Relaxed point defects in Sc2O3 (R-3c)

Each is one defect in a periodic cell, named by the atoms that it adds and removes. Nearby atoms may have rearranged, and its site needn't be the most stable one. Unless it was free, the lattice is the bulk crystal's, which may come from another functional.

One interstitial Co atom (CoO114Sc76, charge +1, atomic moments summing to 2 μB), relaxed in r2SCAN:
191
Lattice="0 0 -14.2216 7.999 10.7758 4.7405 13.3316 -1.5394 -4.7405" pbc="T T T"
O 14.397 0.004 -17.78
Sc 10.663 -0.023 -16.267
O 7.206 -0.157 -15.406
O 12.533 -0.148 -15.41
O 15.197 1.701 -15.406
O 15.205 4.465 -15.409
O 9.898 1.655 -15.305
O 12.281 3.125 -15.304
Sc 7.989 1.532 -14.519
Sc 13.343 1.533 -14.52
Sc 16.003 6.162 -14.539
Sc 16.004 3.08 -13.898
Sc 18.667 7.701 -13.899
Sc 10.666 3.079 -13.761
O 8.775 0.148 -13.024
O 3.457 0.165 -13.039
O 14.134 0.152 -13.036
O 6.397 1.538 -13.035
O 11.745 1.53 -13.004
O 3.46 2.921 -13.04
O 8.785 2.917 -13.003
O 14.148 2.907 -13.024
O 11.466 4.788 -13.003
O 16.801 4.78 -13.037
O 14.414 6.163 -13.04
O 16.801 7.544 -13.034
O 19.468 9.414 -13.042
Sc 0.005 0 -12.168
Sc 5.324 -0.005 -12.175
Sc 10.656 -0.021 -12.184
Sc 7.987 4.636 -12.184
Sc 13.354 4.62 -12.184
Sc 15.995 9.238 -12.171
Sc 2.663 1.541 -11.529
Sc 7.977 1.538 -11.519
Sc 13.344 1.52 -11.52
Sc 5.324 6.163 -11.528
Sc 10.675 6.178 -11.518
Sc 16.007 6.162 -11.528
O 1.594 -0.004 -10.666
O 6.917 -0.006 -10.663
O 12.258 -0.024 -10.679
O 4.53 1.377 -10.667
O 9.866 1.369 -10.7
O 15.211 1.375 -10.662
O 12.546 3.24 -10.7
O 7.182 3.25 -10.679
O 4.257 4.619 -10.668
O 9.585 4.626 -10.7
O 14.935 4.619 -10.668
O 7.198 6.006 -10.668
O 12.556 6.009 -10.679
O 17.874 5.993 -10.665
O 9.869 7.867 -10.662
O 15.203 7.859 -10.668
O 12.26 9.243 -10.666
O 17.594 9.231 -10.668
Sc 10.666 3.078 -9.942
Sc 5.326 3.077 -9.806
Sc 16.004 3.075 -9.803
Sc 8 7.704 -9.803
Sc 13.334 7.702 -9.805
Sc 18.666 7.69 -9.799
Sc 5.327 -0.005 -9.163
Sc 10.667 -0.013 -9.184
Sc 7.988 4.624 -9.184
Sc 13.343 4.625 -9.184
Sc 10.664 9.243 -9.163
Sc 15.995 9.231 -9.157
O 11.514 1.702 -8.399
O 9.049 3.032 -8.398
O 11.434 4.502 -8.398
O 3.462 -0.168 -8.298
O 8.805 -0.153 -8.294
O 14.135 -0.16 -8.294
O 6.126 1.693 -8.294
O 3.742 3.078 -8.295
O 14.394 3.082 -8.293
O 6.134 4.456 -8.297
O 16.799 4.456 -8.297
O 8.797 6.305 -8.293
O 14.124 6.314 -8.297
O 6.406 7.7 -8.297
O 11.735 7.703 -8.294
O 17.07 7.691 -8.296
O 8.798 9.076 -8.292
O 14.127 9.074 -8.294
O 19.462 9.066 -8.3
Sc 2.675 1.533 -7.435
Sc 7.979 1.53 -7.437
Sc 13.35 1.526 -7.437
Sc 5.337 6.156 -7.434
Sc 10.667 6.18 -7.436
Sc 15.995 6.155 -7.434
Sc 10.665 3.079 -7.092
Sc 5.332 3.082 -6.791
Sc 16 3.083 -6.794
Sc 7.994 7.696 -6.794
Sc 13.334 7.695 -6.791
Sc 18.663 7.687 -6.787
O 1.875 0.156 -5.926
O 7.222 0.163 -5.921
O 12.527 0.168 -5.929
O 4.269 1.538 -5.928
O 9.631 1.589 -5.934
O 14.913 1.555 -5.92
O 7.215 2.922 -5.93
O 12.473 2.927 -5.933
O 9.893 4.719 -5.933
O 4.539 4.775 -5.923
O 15.194 4.773 -5.923
O 12.255 6.146 -5.929
O 6.934 6.153 -5.924
O 17.584 6.155 -5.924
O 9.861 7.518 -5.92
O 15.198 7.536 -5.923
O 7.2 9.397 -5.93
O 12.528 9.389 -5.929
O 17.864 9.387 -5.927
Sc 5.338 -0.001 -5.064
Sc 10.663 -0.007 -5.067
Sc 7.994 4.623 -5.067
Sc 13.339 4.62 -5.066
Sc 10.663 9.232 -5.064
Sc 15.992 9.233 -5.063
Co 10.668 3.078 -4.741
Sc 2.673 1.537 -4.423
Sc 7.992 1.538 -4.415
Sc 13.336 1.534 -4.415
Sc 5.335 6.153 -4.418
Sc 10.667 6.164 -4.415
Sc 15.994 6.158 -4.418
Sc 7.999 10.769 -4.419
O 3.747 0.002 -3.557
O 9.076 0.011 -3.553
O 6.138 1.384 -3.558
O 3.461 3.236 -3.551
O 14.117 3.235 -3.552
O 6.418 4.602 -3.561
O 17.062 4.62 -3.553
O 8.803 5.99 -3.552
O 14.109 5.995 -3.561
O 6.132 7.847 -3.553
O 11.462 7.848 -3.559
O 16.791 7.854 -3.556
O 9.072 9.232 -3.559
O 14.405 9.239 -3.551
O 19.737 9.24 -3.557
O 11.438 1.438 -3.548
O 8.859 3.23 -3.548
O 11.7 4.568 -3.547
Sc 5.331 3.074 -2.687
Sc 15.999 3.076 -2.69
Sc 8.001 7.699 -2.69
Sc 13.329 7.701 -2.687
Sc 18.664 7.701 -2.693
Sc 10.664 3.078 -2.389
Sc 16.001 9.233 -2.054
Sc 5.336 0.002 -2.047
Sc 7.981 4.631 -2.045
Sc 13.351 4.627 -2.045
Sc 10.666 9.232 -2.047
O 1.867 -0.151 -1.188
O 4.532 1.7 -1.185
O 6.937 3.074 -1.188
O 4.539 4.459 -1.19
O 7.196 6.317 -1.187
O 12.526 6.31 -1.188
O 17.869 6.325 -1.184
O 9.593 7.693 -1.184
O 14.925 7.695 -1.189
O 7.203 9.074 -1.187
O 12.538 9.079 -1.184
O 17.867 9.085 -1.183
O 9.816 4.455 -1.083
Sc 2.664 1.543 -0.323
Sc 5.326 6.159 -0.318
Sc 10.664 6.17 -0.297
Sc 8.003 10.771 -0.324
Sc 5.327 3.082 0.322
Sc 7.995 7.702 0.324
Sc 13.337 7.7 0.322
O 6.12 4.782 1.181
O 9.073 6.181 1.198
O 6.124 7.541 1.185
O 11.466 7.545 1.187
O 8.795 9.398 1.186
O 14.132 9.397 1.182
Sc 10.667 9.246 2.046
Sc 7.997 10.773 2.689
O 6.927 9.24 3.558

One interstitial N atom (NO48Sc32, charge +3), relaxed in r2SCAN:
81
Lattice="-5.3327 -9.2364 0 -10.6653 0 0 -5.3327 -3.0788 -9.4811" pbc="T T T"
Sc -8.002 -4.621 -9.343
Sc -10.663 -9.253 -9.116
Sc -16.01 -9.235 -9.118
Sc -13.322 -4.613 -9.118
O -14.93 -10.764 -8.28
O -9.588 -10.788 -8.295
O -17.878 -9.397 -8.296
O -12.545 -9.412 -8.285
O -9.879 -7.551 -8.28
O -15.209 -7.523 -8.287
O -12.241 -6.164 -8.288
O -15.186 -4.782 -8.28
O -12.53 -2.913 -8.296
O -7.007 -6.015 -8.127
O -9.703 -4.782 -8.126
O -7.287 -3.063 -8.129
Sc -13.332 -7.699 -7.392
Sc -8.017 -7.721 -7.441
Sc -10.674 -3.053 -7.44
Sc -5.306 -3.088 -7.44
Sc -18.666 -10.778 -6.779
Sc -13.344 -10.697 -6.744
Sc -15.92 -6.19 -6.744
Sc -10.73 -6.211 -6.745
Sc -7.998 -4.62 -6.425
O -11.487 -10.98 -5.889
O -16.8 -10.935 -5.899
O -8.795 -9.084 -5.899
O -14.167 -9.03 -5.908
O -11.762 -7.756 -5.907
O -17.095 -7.655 -5.89
O -8.854 -6.379 -5.939
O -14.067 -6.311 -5.907
O -11.414 -4.462 -5.891
O -6.047 -4.481 -5.939
O -14.4 -3.076 -5.897
O -9.096 -2.999 -5.939
Sc -10.682 -9.282 -5.047
Sc -16.028 -9.201 -5.048
Sc -13.284 -4.612 -5.047
Sc -8.055 -7.697 -4.46
Sc -5.307 -3.131 -4.459
Sc -10.636 -3.035 -4.459
Sc -13.333 -7.699 -4.381
N -7.997 -4.62 -4.082
O -6.949 -9.19 -3.552
O -12.481 -3.245 -3.552
O -4.568 -1.427 -3.551
O -12.284 -9.286 -3.541
O -9.884 -7.877 -3.548
O -15.23 -7.813 -3.539
O -12.481 -5.999 -3.54
O -7.391 -5.78 -3.482
O -9.309 -4.568 -3.483
O -4.236 -4.625 -3.548
O -7.3 -3.514 -3.481
O -9.877 -1.359 -3.549
Sc -2.667 -1.542 -2.781
Sc -10.664 -6.24 -2.631
Sc -5.264 -6.119 -2.63
Sc -8.068 -1.502 -2.631
Sc -10.687 -9.29 -2.051
Sc -16.032 -9.193 -2.05
Sc -13.276 -4.614 -2.051
Sc -8.001 -4.62 -1.616
O -14.133 -9.399 -1.2
O -8.808 -9.399 -1.207
O -11.458 -7.544 -1.2
O -6.18 -7.503 -1.183
O -14.404 -6.153 -1.198
O -11.405 -4.753 -1.183
O -3.456 -2.931 -1.208
O -6.412 -1.604 -1.184
O -11.735 -1.529 -1.207
O -9.083 -6.212 -1.12
O -6.079 -4.763 -1.12
O -8.838 -2.885 -1.122
Sc -13.331 -7.698 -0.324
Sc -8.028 -7.734 -0.268
Sc -5.285 -3.089 -0.269
Sc -10.683 -3.035 -0.268

One interstitial N atom (NO48Sc32, charge +5), loosely relaxed in r2SCAN:
81
Lattice="-5.3327 -9.2364 0 -10.6653 0 0 -5.3327 -3.0788 -9.4811" pbc="T T T"
Sc -7.997 -4.621 -9.448
Sc -16.016 -9.255 -9.11
Sc -10.644 -9.246 -9.109
Sc -13.337 -4.597 -9.11
O -12.623 -9.263 -8.402
O -15.042 -7.532 -8.403
O -12.333 -6.302 -8.402
O -14.917 -10.779 -8.295
O -9.582 -10.778 -8.295
O -17.873 -9.407 -8.295
O -9.874 -7.532 -8.295
O -15.206 -4.787 -8.296
O -12.54 -2.912 -8.296
O -6.999 -6.017 -8.188
O -9.706 -4.789 -8.187
O -7.289 -3.056 -8.19
Sc -8.004 -7.723 -7.482
Sc -10.683 -3.066 -7.482
Sc -5.31 -3.074 -7.482
Sc -13.334 -7.699 -7.144
Sc -18.666 -10.778 -6.786
Sc -13.371 -10.725 -6.778
Sc -15.932 -6.151 -6.777
Sc -10.694 -6.22 -6.778
Sc -8.001 -4.619 -6.64
O -8.825 -6.322 -5.958
O -6.113 -4.484 -5.958
O -9.061 -3.054 -5.957
O -11.496 -10.973 -5.946
O -16.776 -10.917 -5.926
O -8.823 -9.074 -5.925
O -17.085 -7.651 -5.945
O -11.415 -4.472 -5.946
O -14.397 -3.107 -5.924
O -14.128 -9.077 -5.841
O -11.742 -7.7 -5.841
O -14.126 -6.321 -5.839
Sc -10.716 -9.296 -5.047
Sc -16.024 -9.164 -5.046
Sc -13.255 -4.634 -5.044
Sc -8.098 -7.744 -4.528
Sc -5.247 -3.145 -4.528
Sc -10.657 -2.974 -4.527
Sc -13.332 -7.699 -4.254
O -6.953 -9.174 -3.593
O -9.879 -7.876 -3.556
O -7.365 -5.713 -3.554
O -9.259 -4.618 -3.559
N -7.996 -4.619 -3.555
O -4.24 -4.62 -3.554
O -7.364 -3.524 -3.551
O -12.466 -3.25 -3.591
O -9.879 -1.364 -3.555
O -4.58 -1.438 -3.593
O -12.285 -9.304 -3.52
O -15.244 -7.804 -3.518
O -12.466 -5.992 -3.517
Sc -2.667 -1.541 -2.856
Sc -10.654 -6.267 -2.581
Sc -5.245 -6.098 -2.583
Sc -8.097 -1.497 -2.583
Sc -10.692 -9.312 -2.065
Sc -16.049 -9.178 -2.064
Sc -13.255 -4.606 -2.063
O -8.796 -9.401 -1.27
O -3.462 -2.919 -1.27
O -11.741 -1.541 -1.27
O -14.155 -9.403 -1.186
O -11.444 -7.56 -1.186
O -6.164 -7.504 -1.164
O -9.06 -6.187 -1.153
O -14.397 -6.133 -1.184
O -11.413 -4.768 -1.165
O -6.112 -4.756 -1.152
O -8.824 -2.918 -1.154
O -6.42 -1.589 -1.165
Sc -7.998 -4.621 -0.471
Sc -8.039 -7.754 -0.332
Sc -13.331 -7.698 -0.325
Sc -5.267 -3.088 -0.331
Sc -10.69 -3.02 -0.333

One interstitial N atom (NO48Sc32, charge -2, atomic moments summing to 0.8 μB), loosely relaxed in r2SCAN:
81
Lattice="-5.3327 -9.2364 0 -10.6653 0 0 -5.3327 -3.0788 -9.4811" pbc="T T T"
Sc -16.001 -9.23 -9.154
Sc -10.677 -9.281 -9.128
Sc -13.335 -4.624 -9.132
Sc -7.868 -4.602 -8.932
O -17.591 -6.476 -8.524
O -12.452 -11.917 -8.41
O -14.939 -10.77 -8.287
O -9.604 -10.806 -8.252
O -17.867 -9.425 -8.285
O -12.546 -9.317 -8.289
O -15.156 -7.561 -8.317
O -9.9 -7.559 -8.263
O -12.247 -6.131 -8.259
O -15.197 -4.809 -8.285
O -12.525 -2.939 -8.27
O -9.837 -4.776 -8.233
Sc -13.344 -7.66 -7.406
Sc -8.031 -7.742 -7.421
Sc -10.654 -3.074 -7.391
Sc -5.408 -3.201 -7.247
O -7.03 -4.608 -7.003
Sc -18.677 -10.79 -6.769
Sc -13.322 -10.762 -6.814
Sc -16.105 -6.16 -6.828
Sc -10.663 -6.146 -6.735
O -16.79 -10.927 -5.903
O -14.129 -9.082 -5.905
O -8.816 -9.107 -5.896
O -17.1 -7.749 -5.915
O -11.721 -7.708 -5.886
O -8.832 -6.379 -5.869
O -14.106 -6.337 -5.905
O -11.488 -4.456 -5.883
O -9.08 -3.028 -5.896
O -11.495 -10.976 -5.83
O -14.339 -2.987 -5.814
N -5.666 -4.637 -5.458
Sc -7.866 -4.624 -5.138
Sc -15.996 -9.246 -5.033
Sc -10.665 -9.245 -5.022
Sc -13.397 -4.617 -5.017
Sc -13.33 -7.69 -4.41
Sc -8.004 -7.708 -4.397
Sc -10.649 -3.1 -4.398
Sc -5.301 -3.015 -4.229
O -9.58 -4.625 -3.558
O -12.254 -9.237 -3.523
O -6.912 -9.235 -3.503
O -9.868 -7.86 -3.525
O -15.192 -7.844 -3.531
O -12.541 -6.005 -3.532
O -7.231 -6.035 -3.496
O -12.493 -3.223 -3.474
O -7.215 -3.22 -3.515
O -9.871 -1.377 -3.511
O -4.473 -1.299 -3.476
O -4.178 -4.558 -3.398
Sc -10.655 -6.147 -2.703
Sc -5.327 -6.123 -2.7
Sc -7.999 -1.531 -2.663
Sc -2.634 -1.537 -2.573
Sc -7.992 -4.62 -2.06
Sc -15.991 -9.211 -2.01
Sc -10.644 -9.225 -1.995
Sc -13.302 -4.608 -1.967
O -14.119 -9.396 -1.164
O -11.473 -7.536 -1.163
O -6.12 -7.49 -1.213
O -9.084 -6.138 -1.186
O -11.396 -4.803 -1.228
O -6.112 -4.748 -1.183
O -8.763 -2.917 -1.173
O -6.383 -1.539 -1.157
O -8.795 -9.393 -1.114
O -14.394 -6.166 -1.139
O -3.442 -2.907 -1.123
O -11.705 -1.504 -1.1
Sc -13.339 -7.704 -0.276
Sc -7.997 -7.679 -0.345
Sc -10.637 -3.107 -0.339
Sc -5.292 -3.069 -0.269

One interstitial N atom (NO48Sc32, charge +4, atomic moments summing to 0.8 μB), loosely relaxed in r2SCAN:
81
Lattice="-5.3327 -9.2364 0 -10.6653 0 0 -5.3327 -3.0788 -9.4811" pbc="T T T"
Sc -7.999 -4.621 -9.424
Sc -16.02 -9.261 -9.125
Sc -10.636 -9.248 -9.125
Sc -13.34 -4.591 -9.125
O -12.622 -9.263 -8.416
O -15.042 -7.532 -8.415
O -12.333 -6.303 -8.416
O -14.92 -10.778 -8.296
O -9.58 -10.778 -8.295
O -17.873 -9.408 -8.295
O -9.872 -7.535 -8.295
O -15.204 -4.784 -8.296
O -12.541 -2.911 -8.296
O -6.999 -6.018 -8.176
O -9.707 -4.788 -8.175
O -7.29 -3.056 -8.176
Sc -8.007 -7.729 -7.467
Sc -10.688 -3.059 -7.467
Sc -5.303 -3.074 -7.467
Sc -13.332 -7.7 -7.168
Sc -18.665 -10.778 -6.779
Sc -13.366 -10.718 -6.782
Sc -15.928 -6.16 -6.782
Sc -10.702 -6.219 -6.782
Sc -8 -4.62 -6.577
O -8.836 -6.338 -5.97
O -11.428 -4.477 -5.951
O -6.093 -4.486 -5.971
O -9.069 -3.037 -5.97
O -11.494 -10.96 -5.95
O -16.781 -10.935 -5.916
O -14.138 -9.071 -5.853
O -8.804 -9.068 -5.915
O -17.075 -7.659 -5.948
O -11.742 -7.711 -5.853
O -14.116 -6.316 -5.852
O -14.41 -3.093 -5.915
Sc -10.689 -9.291 -5.046
Sc -16.032 -9.19 -5.046
Sc -13.273 -4.614 -5.046
Sc -8.07 -7.685 -4.495
Sc -5.311 -3.149 -4.495
Sc -10.618 -3.028 -4.495
Sc -13.332 -7.7 -4.261
O -6.953 -9.171 -3.586
O -9.875 -7.868 -3.555
O -7.335 -5.768 -3.556
O -9.326 -4.62 -3.555
O -4.249 -4.62 -3.555
O -7.336 -3.47 -3.555
O -12.462 -3.251 -3.586
O -9.875 -1.372 -3.555
O -4.582 -1.439 -3.586
O -12.286 -9.308 -3.526
O -15.247 -7.801 -3.524
O -12.463 -5.99 -3.525
N -7.999 -4.62 -3.549
Sc -2.667 -1.542 -2.849
Sc -10.618 -6.214 -2.614
Sc -5.309 -6.091 -2.615
Sc -8.069 -1.556 -2.614
Sc -10.7 -9.287 -2.065
Sc -16.023 -9.185 -2.063
Sc -13.274 -4.626 -2.064
O -8.805 -9.406 -1.258
O -3.452 -2.925 -1.258
O -11.742 -1.53 -1.258
O -14.136 -9.407 -1.195
O -11.449 -7.542 -1.195
O -6.161 -7.517 -1.16
O -14.41 -6.147 -1.194
O -11.426 -4.763 -1.161
O -6.409 -1.58 -1.161
O -9.068 -6.203 -1.139
O -6.092 -4.754 -1.139
O -8.836 -2.902 -1.14
Sc -7.998 -4.619 -0.533
Sc -8.034 -7.759 -0.328
Sc -13.33 -7.698 -0.332
Sc -5.262 -3.079 -0.327
Sc -10.699 -3.021 -0.329

One interstitial N atom (NO114Sc76, charge -3), relaxed in r2SCAN:
191
Lattice="0 0 -14.2216 7.999 10.7758 4.7405 13.3316 -1.5394 -4.7405" pbc="T T T"
O 14.41 -0.009 -17.785
Sc 10.665 0.008 -16.268
O 15.226 4.502 -15.49
O 7.213 -0.137 -15.419
O 12.534 -0.149 -15.408
O 9.873 1.695 -15.388
O 15.176 1.703 -15.404
O 12.22 3.104 -15.351
Sc 13.333 1.564 -14.55
Sc 8.011 1.542 -14.529
Sc 16.01 6.156 -14.542
Sc 16.002 3.078 -14.027
Sc 10.681 3.088 -13.876
Sc 18.678 7.699 -13.883
O 3.46 2.961 -13.082
O 8.803 0.15 -13.028
O 3.466 0.186 -13.043
O 14.129 0.157 -13.05
O 11.743 1.535 -13.024
O 6.421 1.563 -13.022
O 8.812 2.914 -13.015
O 14.145 2.933 -13.042
O 11.482 4.785 -13.019
O 16.796 4.771 -13.05
O 14.408 6.153 -13.026
O 16.807 7.548 -13.03
O 19.468 9.401 -13.019
Sc 0.017 0.012 -12.168
Sc 5.325 0.034 -12.176
Sc 10.675 -0.001 -12.171
Sc 8.02 4.616 -12.165
Sc 15.998 9.243 -12.18
Sc 13.344 4.607 -12.084
Sc 2.666 1.623 -11.551
Sc 8.021 1.535 -11.515
Sc 13.356 1.54 -11.528
Sc 10.683 6.154 -11.522
Sc 16.001 6.161 -11.531
Sc 5.382 6.145 -11.432
O 1.61 0.028 -10.672
O 6.945 -0.01 -10.66
O 12.268 -0.009 -10.668
O 4.537 1.4 -10.667
O 9.891 1.384 -10.663
O 15.251 1.351 -10.74
O 7.229 3.237 -10.656
O 12.561 3.22 -10.671
O 4.3 4.601 -10.667
O 9.632 4.604 -10.657
O 12.527 6.004 -10.655
O 17.877 6.005 -10.674
O 9.887 7.866 -10.666
O 15.205 7.895 -10.727
O 17.598 9.24 -10.668
O 12.244 9.305 -10.688
O 14.955 4.644 -10.607
O 7.294 5.998 -10.646
Sc 13.317 7.722 -9.887
Sc 16.015 3.04 -9.796
Sc 5.346 3.088 -9.808
Sc 10.738 3.089 -9.788
Sc 8.032 7.707 -9.791
Sc 18.663 7.705 -9.802
Sc 0.008 0.009 -9.171
Sc 5.35 0.005 -9.175
Sc 10.66 -0.012 -9.162
Sc 8.039 4.617 -9.155
Sc 15.982 9.229 -9.164
Sc 10.678 9.268 -9.166
Sc 13.487 4.65 -8.919
O 14.398 2.798 -8.512
O 14.223 6.603 -8.487
O 3.481 -0.162 -8.316
O 14.131 -0.213 -8.318
O 8.792 -0.146 -8.305
O 6.15 1.696 -8.299
O 11.441 1.676 -8.291
O 3.755 3.093 -8.32
O 9.093 3.084 -8.287
O 16.817 4.441 -8.29
O 6.159 4.468 -8.299
O 11.502 4.462 -8.273
O 8.816 6.322 -8.29
O 6.419 7.69 -8.292
O 11.733 7.716 -8.321
O 17.068 7.695 -8.312
O 8.811 9.09 -8.293
O 19.468 9.083 -8.305
O 14.112 9.18 -8.333
Sc 13.328 1.488 -7.452
Sc 2.681 1.551 -7.472
Sc 8.018 1.55 -7.429
Sc 15.943 6.128 -7.432
Sc 5.33 6.151 -7.434
Sc 10.693 6.169 -7.426
O 14.391 4.74 -7.029
Sc 5.344 3.078 -6.803
Sc 10.691 3.083 -6.777
Sc 8.006 7.697 -6.791
Sc 13.34 7.702 -6.846
Sc 18.651 7.683 -6.799
Sc 15.878 3.175 -6.696
O 1.865 0.152 -5.956
O 4.279 1.524 -5.965
O 14.882 1.464 -5.963
O 12.496 0.1 -5.933
O 7.208 0.167 -5.928
O 9.592 1.545 -5.923
O 7.212 2.935 -5.928
O 12.521 2.854 -5.922
O 4.569 4.777 -5.939
O 9.876 4.786 -5.933
O 6.939 6.166 -5.927
O 12.246 6.221 -5.938
O 17.585 6.185 -5.922
O 15.181 7.465 -5.901
O 9.862 7.56 -5.933
O 7.206 9.4 -5.929
O 12.548 9.404 -5.941
O 17.858 9.389 -5.933
Sc 13.505 4.576 -5.158
Sc 5.336 0.005 -5.069
Sc 10.651 -0.003 -5.057
Sc 8.015 4.638 -5.055
Sc 10.677 9.247 -5.082
Sc 15.997 9.193 -5.056
N 15.584 4.198 -4.966
Sc 2.661 1.547 -4.445
Sc 13.295 1.518 -4.43
Sc 7.997 1.558 -4.417
Sc 10.721 6.149 -4.433
Sc 5.33 6.158 -4.416
Sc 16.008 6.107 -4.335
O 3.74 0.012 -3.574
O 9.061 0.011 -3.556
O 6.134 1.394 -3.567
O 11.424 1.368 -3.55
O 3.503 3.199 -3.605
O 8.802 3.245 -3.553
O 6.421 4.63 -3.566
O 8.81 6.009 -3.559
O 6.138 7.861 -3.566
O 11.465 7.875 -3.563
O 9.073 9.243 -3.569
O 14.409 9.241 -3.56
O 19.731 9.217 -3.566
O 11.695 4.631 -3.53
O 14.073 6.026 -3.534
O 16.825 7.906 -3.525
O 13.896 3.114 -3.389
O 17.3 4.853 -3.33
Sc 15.952 3.265 -3.046
Sc 5.301 3.118 -2.693
Sc 10.674 3.09 -2.679
Sc 8.007 7.697 -2.699
Sc 13.326 7.705 -2.693
Sc 18.675 7.667 -2.678
Sc 5.347 0.037 -2.065
Sc 13.304 4.619 -2.066
Sc 10.671 9.24 -2.067
Sc 16.013 9.241 -2.051
Sc 7.991 4.629 -2.043
O 1.86 -0.156 -1.192
O 4.545 1.708 -1.189
O 6.961 3.066 -1.187
O 4.619 4.456 -1.199
O 9.849 4.466 -1.158
O 7.185 6.325 -1.185
O 12.524 6.342 -1.17
O 9.611 7.694 -1.203
O 14.936 7.707 -1.18
O 7.204 9.075 -1.205
O 12.532 9.089 -1.183
O 17.865 9.077 -1.167
O 17.909 6.334 -1.111
Sc 2.666 1.556 -0.34
Sc 5.286 6.169 -0.276
Sc 10.672 6.158 -0.313
Sc 8.004 10.76 -0.333
Sc 5.35 3.1 0.306
Sc 8.012 7.685 0.31
Sc 13.339 7.689 0.319
O 6.156 4.775 1.204
O 9.089 6.151 1.184
O 11.476 7.549 1.195
O 6.233 7.565 1.229
O 8.811 9.383 1.172
O 14.128 9.4 1.177
Sc 10.674 9.253 2.042
Sc 7.994 10.759 2.683
O 6.945 9.237 3.578
